Relaxed structures: I4/mmm In(110) on P63/mmc VP(10-10)

12 cells of In(110) on 7 of VP(10-10), with [1-1-1] along [1-21-3]; the film is strained by +5.0% and −2.1% in the plane and −2.2% along its normal. The learned potential PET-MAD placed the film on the substrate, for up to three pairs of terminations. DFT then relaxed up to 6 Å on each side of the interface, with the rest of the substrate held and the rest of the film rigid, and the same atoms of each slab alone.

The interface (In60P70V70), relaxed in r2SCAN+rVV10:
200
Lattice="3.1373 6.1953 0 -18.8236 6.1953 0 0 0 38.4" pbc="T T F"
P -1.572 1.548 7.333
P -17.258 7.744 7.333
P -14.121 7.744 7.333
P -10.984 7.744 7.333
P -7.846 7.744 7.333
P -4.709 7.744 7.333
P -1.572 7.744 7.333
V -0.005 0.105 8.398
V -6.278 2.99 8.399
V -3.141 2.99 8.399
V -0.004 2.99 8.399
V -15.691 6.3 8.398
V -12.554 6.3 8.398
V -9.416 6.3 8.398
V -6.279 6.3 8.398
V -3.142 6.3 8.398
V -0.005 6.3 8.398
V -15.69 9.186 8.399
V -12.553 9.186 8.399
V -9.415 9.186 8.399
V -6.278 9.186 8.399
P -14.12 4.646 9.08
P -10.982 4.646 9.08
P -7.845 4.646 9.08
P -4.708 4.646 9.08
P -1.571 4.646 9.08
P 1.567 4.646 9.08
P -14.12 10.842 9.08
P -3.137 1.548 10.164
P 0 1.548 10.164
P -15.686 7.743 10.164
P -12.549 7.743 10.164
P -9.412 7.743 10.164
P -6.274 7.743 10.164
P -3.137 7.743 10.164
V -7.845 3.119 10.996
V -4.707 3.119 10.996
V -1.57 3.119 10.996
V 1.567 3.119 10.996
V -17.257 6.171 10.996
V -14.12 6.171 10.996
V -10.982 6.171 10.996
V -7.845 6.171 10.996
V -4.708 6.171 10.996
V -1.571 6.171 10.996
V 1.567 6.171 10.996
V -14.119 9.315 10.996
V -10.982 9.315 10.996
V -7.845 9.315 10.996
P -12.55 4.646 11.899
P -9.413 4.646 11.899
P -6.275 4.646 11.899
P -3.138 4.646 11.899
P -0.001 4.647 11.899
P -15.687 10.842 11.899
P -12.55 10.842 11.899
P -4.706 1.549 12.792
P -1.569 1.549 12.792
P -17.255 7.744 12.792
P -14.118 7.744 12.792
P -10.98 7.744 12.792
P -7.843 7.744 12.792
P -4.706 7.744 12.792
V 0 0 13.697
V -9.412 3.098 13.697
V -6.275 3.098 13.697
V -3.137 3.098 13.697
V 0 3.098 13.697
V -15.686 6.195 13.697
V -12.549 6.195 13.697
V -9.412 6.195 13.697
V -6.275 6.195 13.697
V -3.137 6.195 13.697
V 0 6.195 13.697
V -15.686 9.293 13.697
V -12.549 9.293 13.697
V -9.412 9.293 13.697
P -14.118 4.646 14.603
P -10.98 4.646 14.603
P -7.843 4.646 14.603
P -4.706 4.646 14.603
P -1.569 4.646 14.603
P 1.569 4.647 14.603
P -14.118 10.842 14.603
P -3.143 1.55 15.504
P -0.006 1.548 15.505
P -15.691 7.744 15.502
P -12.548 7.744 15.499
P -9.417 7.747 15.499
P -6.279 7.74 15.5
P -3.138 7.742 15.505
V -7.849 3.081 16.412
V -4.713 3.09 16.418
V -1.58 3.087 16.417
V 1.558 3.083 16.417
V -17.256 6.207 16.416
V -14.116 6.208 16.413
V -10.979 6.209 16.405
V -7.853 6.206 16.412
V -4.706 6.209 16.414
V -1.568 6.205 16.417
V 1.566 6.205 16.42
V -14.121 9.278 16.415
V -10.987 9.285 16.408
V -7.853 9.279 16.411
P -9.418 4.631 17.277
P -0.006 4.635 17.287
P -12.546 4.652 17.271
P -6.284 4.66 17.275
P -3.147 4.654 17.282
P -15.69 10.834 17.268
P -12.552 10.845 17.279
P -14.118 7.742 18.249
P -7.871 7.745 18.233
P -1.569 1.553 18.257
P -17.273 7.74 18.27
P -10.965 7.749 18.253
P -4.734 7.74 18.271
P -1.585 7.741 18.264
V -9.448 3.132 19.022
V -6.276 3.149 19.005
V -3.156 3.145 19.037
V -9.434 6.137 19.016
V -15.723 6.158 19.037
V -12.538 6.163 19.033
V -0.022 6.158 19.015
V -15.69 9.325 19.037
V -12.536 9.333 19.02
V -15.705 12.326 19.035
V 0.016 3.142 19.064
V -6.331 6.145 19.084
V -3.164 6.152 19.052
V -9.424 9.359 19.056
P -7.856 4.59 20.048
P -1.583 4.644 19.995
P -14.133 4.69 19.978
P 1.571 4.655 20.026
P -14.133 10.817 20.022
P -4.735 4.627 20.069
P -10.992 4.676 20.057
In -8.51 7.726 21.184
In -3.067 1.623 21.497
In -3.265 8.12 21.496
In -0.072 1 21.623
In -12.338 7.474 21.55
In -15.508 7.91 21.565
In -5.839 6.888 21.826
In -9.349 4.788 22.211
In 0.856 3.718 22.346
In -10.309 9.871 22.261
In -1.83 5.548 22.408
In -13.363 11.193 22.465
In -4.514 4.067 22.711
In 1.056 6.222 23.997
In -14.053 6.29 23.977
In -1.692 3.085 24.116
In -9.452 7.275 24.117
In -5.222 8.786 24.154
In -15.526 10.078 24.182
In -6.682 5.524 24.325
In -17.3 7.37 24.291
In -12.361 8.892 24.311
In -11.391 4.347 24.361
In -2.252 7.652 24.422
In -0.444 0.447 26.564
In -3.32 1.996 26.564
In -6.196 3.545 26.564
In 1.125 3.545 26.564
In -9.071 5.093 26.564
In -1.751 5.093 26.564
In -11.947 6.642 26.564
In -4.627 6.642 26.564
In -14.823 8.191 26.564
In -7.503 8.191 26.564
In -10.379 9.74 26.564
In -13.254 11.289 26.564
In -1.096 2.765 28.847
In -11.293 4.314 28.847
In -3.972 4.314 28.847
In -14.168 5.862 28.847
In -6.848 5.862 28.847
In 0.472 5.862 28.847
In -17.044 7.411 28.847
In -9.724 7.411 28.847
In -2.404 7.411 28.847
In -12.6 8.96 28.847
In -5.279 8.96 28.847
In -15.475 10.509 28.847
In -0.443 0.446 31.132
In -3.318 1.994 31.132
In -6.194 3.543 31.132
In 1.126 3.543 31.132
In -9.07 5.092 31.132
In -1.75 5.092 31.132
In -11.946 6.641 31.132
In -4.626 6.641 31.132
In -14.822 8.19 31.132
In -7.501 8.19 31.132
In -10.377 9.739 31.132
In -13.253 11.287 31.132

The strained slab of I4/mmm In(110) alone (In60), relaxed in r2SCAN+rVV10:
60
Lattice="3.1373 6.1953 0 -18.8236 6.1953 0 0 0 22.4" pbc="T T F"
In -0.582 0.443 6.504
In -3.458 1.992 6.503
In -6.336 3.532 6.504
In 0.985 3.54 6.502
In -9.207 5.089 6.503
In -1.883 5.107 6.501
In -12.082 6.642 6.504
In -4.766 6.638 6.502
In -14.964 8.182 6.503
In -7.643 8.178 6.503
In -10.515 9.735 6.503
In -13.389 11.292 6.504
In -1.23 2.771 8.784
In -11.424 4.312 8.784
In -4.101 4.316 8.781
In -14.297 5.865 8.79
In -6.979 5.855 8.789
In 0.344 5.864 8.792
In -17.179 7.411 8.792
In -9.855 7.411 8.791
In -2.536 7.413 8.793
In -12.731 8.965 8.785
In -5.416 8.955 8.787
In -15.608 10.505 8.783
In -0.545 0.446 11.211
In -3.421 1.994 11.211
In -6.296 3.543 11.211
In 1.024 3.543 11.211
In -9.172 5.092 11.211
In -1.852 5.092 11.211
In -12.048 6.641 11.211
In -4.728 6.641 11.211
In -14.924 8.19 11.211
In -7.604 8.19 11.211
In -10.479 9.739 11.211
In -13.355 11.287 11.211
In -1.197 2.763 13.495
In -11.393 4.312 13.495
In -4.073 4.312 13.495
In -14.269 5.861 13.495
In -6.949 5.861 13.495
In 0.371 5.861 13.495
In -17.145 7.41 13.495
In -9.825 7.41 13.495
In -2.504 7.41 13.495
In -12.701 8.959 13.495
In -5.38 8.959 13.495
In -15.576 10.508 13.495
In -0.544 0.444 15.78
In -3.419 1.993 15.78
In -6.295 3.542 15.78
In 1.025 3.542 15.78
In -9.171 5.091 15.78
In -1.851 5.091 15.78
In -12.047 6.639 15.78
In -4.727 6.639 15.78
In -14.923 8.188 15.78
In -7.602 8.188 15.78
In -10.478 9.737 15.78
In -13.354 11.286 15.78
